Relaxed structures: Bi4SeS2

In Bi4SeS2, every Bi atom was replaced by As, In or Sb. Each began in the structure of Bi4SeS2, and the atoms and the lattice relaxed within its symmetry.

Bi4SeS2 (R-3m), relaxed in rVV10:
{"group": "R-3m", "cell": {"a": 4.29, "c": 39.775}, "sites": [["Bi", "6c", 0, 0, 0.144], ["Bi", "6c", 0, 0, 0.2853], ["S", "6c", 0, 0, 0.416], ["Se", "3a", 0, 0, 0]]}

As4SeS2 (R-3m), unstable to distortion according to a learned potential, relaxed in r2SCAN+rVV10:
{"group": "R-3m", "cell": {"a": 3.679, "c": 38.91}, "sites": [["As", "6c", 0, 0, 0.1496], ["As", "6c", 0, 0, 0.2875], ["S", "6c", 0, 0, 0.4134], ["Se", "3a", 0, 0, 0]]}

As4SeS2 (R-3m), unstable to distortion according to a learned potential, relaxed in rVV10:
{"group": "R-3m", "cell": {"a": 3.795, "c": 37.945}, "sites": [["As", "6c", 0, 0, 0.1491], ["As", "6c", 0, 0, 0.2853], ["S", "6c", 0, 0, 0.4165], ["Se", "3a", 0, 0, 0]]}

In4SeS2 (R-3m), unstable to distortion according to a learned potential, relaxed in rVV10:
{"group": "R-3m", "cell": {"a": 4.114, "c": 37.393}, "sites": [["In", "6c", 0, 0, 0.137], ["In", "6c", 0, 0, 0.286], ["S", "6c", 0, 0, 0.4308], ["Se", "3a", 0, 0, 0]]}

Sb4SeS2 (R-3m), relaxed in rVV10:
{"group": "R-3m", "cell": {"a": 4.157, "c": 39.395}, "sites": [["S", "6c", 0, 0, 0.416], ["Sb", "6c", 0, 0, 0.146], ["Sb", "6c", 0, 0, 0.2855], ["Se", "3a", 0, 0, 0]]}

In4SeS2 (R-3m), held on the lattice of Bi4SeS2, relaxed in r2SCAN+rVV10:
{"group": "R-3m", "cell": {"a": 4.208, "c": 39.907}, "sites": [["In", "6c", 0, 0, 0.1238], ["In", "6c", 0, 0, 0.2917], ["S", "6c", 0, 0, 0.4163], ["Se", "3a", 0, 0, 0]]}

In4SeS2 (R-3m), held on the lattice of Bi4SeS2, relaxed in rVV10:
{"group": "R-3m", "cell": {"a": 4.29, "c": 39.775}, "sites": [["In", "6c", 0, 0, 0.1295], ["In", "6c", 0, 0, 0.2888], ["S", "6c", 0, 0, 0.4232], ["Se", "3a", 0, 0, 0]]}
